Relaxed point defects in Pt2SSe (P-4)

Each is one defect in a periodic cell, named by the atoms that it adds and removes. Nearby atoms may have rearranged, and its site needn't be the most stable one. Unless it was free, the lattice is the bulk crystal's, which may come from another functional.

S in place of one Pt atom (Pt31S17Se16, charge +1, atomic moments summing to 0.9 μB), loosely relaxed in r2SCAN:
64
Lattice="6.6076 6.6076 -6.7834 6.6076 -6.6076 -6.7834 -6.6076 6.6076 -6.7834" pbc="T T T"
Se 4.525 7.922 -17.128
S 6.599 6.605 -16.986
Se 5.279 4.528 -16.805
Pt 3.114 1.707 -15.211
Pt 9.71 1.693 -15.2
Pt 6.617 3.323 -15.213
Pt 3.494 4.913 -15.196
Pt 3.12 8.319 -15.197
S 1.267 2.017 -13.757
S 7.864 2.019 -13.727
S 5.341 4.594 -13.715
S 1.262 8.627 -13.738
Pt 6.6 6.606 -13.518
S 4.577 1.26 -13.429
S 11.197 1.254 -13.444
S 2.008 5.343 -13.424
S 4.578 7.878 -13.405
Pt 4.902 3.096 -11.954
Pt 1.707 3.477 -11.956
Pt 1.678 10.113 -11.962
Pt 3.273 0.009 -11.942
Pt 9.927 -0.015 -11.945
Pt 8.311 3.495 -11.945
Pt 3.293 6.602 -11.935
Se 2.07 -1.322 -10.343
Se 8.649 -1.293 -10.338
Se 4.556 1.287 -10.337
Se 2.033 5.302 -10.345
Se -2.043 7.905 -10.344
Se 4.552 7.899 -10.335
Pt 6.603 -0.004 -10.183
Pt -0.004 6.605 -10.208
Pt 6.602 6.604 -10.189
Se 5.301 -2.04 -10.029
Se 7.903 2.034 -10.03
Se 1.317 2.072 -10.022
Se -1.299 4.562 -10.035
Se 5.304 4.554 -10.035
Se 1.291 8.648 -10.034
Pt 6.599 -3.303 -8.437
Pt 3.476 -1.718 -8.413
Pt 3.102 1.688 -8.413
Pt -0.023 3.278 -8.43
Pt 6.605 3.298 -8.437
Pt -3.114 4.907 -8.417
Pt 3.481 4.892 -8.429
S 5.331 -2.026 -6.953
S 5.325 4.584 -6.974
S 1.252 2.009 -6.932
S -1.273 4.583 -6.945
Pt 6.6 6.604 -6.88
Pt 6.6 -0.003 -6.806
Pt -0.008 6.605 -6.805
S -4.603 5.346 -6.661
S 2.012 -1.276 -6.623
S 4.585 1.259 -6.639
S 2.014 5.338 -6.647
Pt 4.919 -3.513 -5.178
Pt 3.302 -0.001 -5.153
Pt -1.723 3.109 -5.161
Pt 4.883 3.123 -5.172
Pt 1.691 3.504 -5.171
Se 2.046 -1.297 -3.553
Se 1.293 2.046 -3.251

Se in place of one Pt atom (Pt31S16Se17, charge +2), loosely relaxed in r2SCAN:
64
Lattice="6.6076 6.6076 -6.7834 6.6076 -6.6076 -6.7834 -6.6076 6.6076 -6.7834" pbc="T T T"
Se 6.596 6.61 -19.73
Se 4.525 7.92 -17.122
Se 5.277 4.554 -16.822
Pt 3.121 1.693 -15.173
Pt 9.696 1.728 -15.206
Pt 6.599 3.338 -15.219
Pt 3.494 4.94 -15.188
Pt 3.11 8.295 -15.177
S 7.841 2.031 -13.739
S 1.368 2.166 -13.712
S 5.335 4.606 -13.718
S 1.269 8.613 -13.712
Pt 6.604 6.608 -13.559
Pt -0.003 6.608 -13.548
S 4.609 1.281 -13.413
S 11.041 1.353 -13.393
S 2.039 5.386 -13.401
S 4.598 7.889 -13.404
Pt 3.343 -0.004 -11.934
Pt 9.867 0.004 -11.934
Pt 4.899 3.125 -11.934
Pt 8.29 3.488 -11.942
Pt 1.773 3.555 -11.945
Pt 3.32 6.639 -11.918
Pt 1.75 10.084 -11.944
Pt -0.001 0 -10.389
Se 2.081 -1.312 -10.34
Se 8.635 -1.306 -10.319
Se 4.577 1.307 -10.318
Se 2.058 5.352 -10.313
Se -2.062 7.863 -10.311
Se 4.574 7.926 -10.322
Pt 6.606 0 -10.177
Pt -0.001 6.607 -10.196
Pt 6.606 6.607 -10.181
Se 5.316 -2.04 -10.004
Se 7.896 2.04 -10.004
Se 1.33 2.055 -10.038
Se -1.276 4.556 -10.026
Se 5.312 4.571 -10
Se 1.272 8.661 -10.026
Pt 6.602 -3.304 -8.394
Pt 3.493 -1.686 -8.394
Pt 3.11 1.672 -8.404
Pt 0.003 3.271 -8.436
Pt 6.61 3.307 -8.394
Pt -3.094 4.877 -8.424
Pt 3.48 4.912 -8.391
S -1.242 4.578 -6.955
S 5.331 -2.003 -6.927
S 1.264 2.003 -6.935
S 5.232 4.444 -6.929
Pt -0.004 6.608 -6.826
S 2.001 -1.281 -6.622
S 4.562 1.223 -6.617
S -4.44 5.253 -6.611
S 1.99 5.326 -6.631
Pt 4.846 -3.474 -5.159
Pt -1.696 3.122 -5.158
Pt 4.831 3.054 -5.161
Pt 1.7 3.483 -5.15
Pt 3.282 -0.031 -5.136
Se 2.032 -1.319 -3.541
Se 1.293 2.036 -3.216
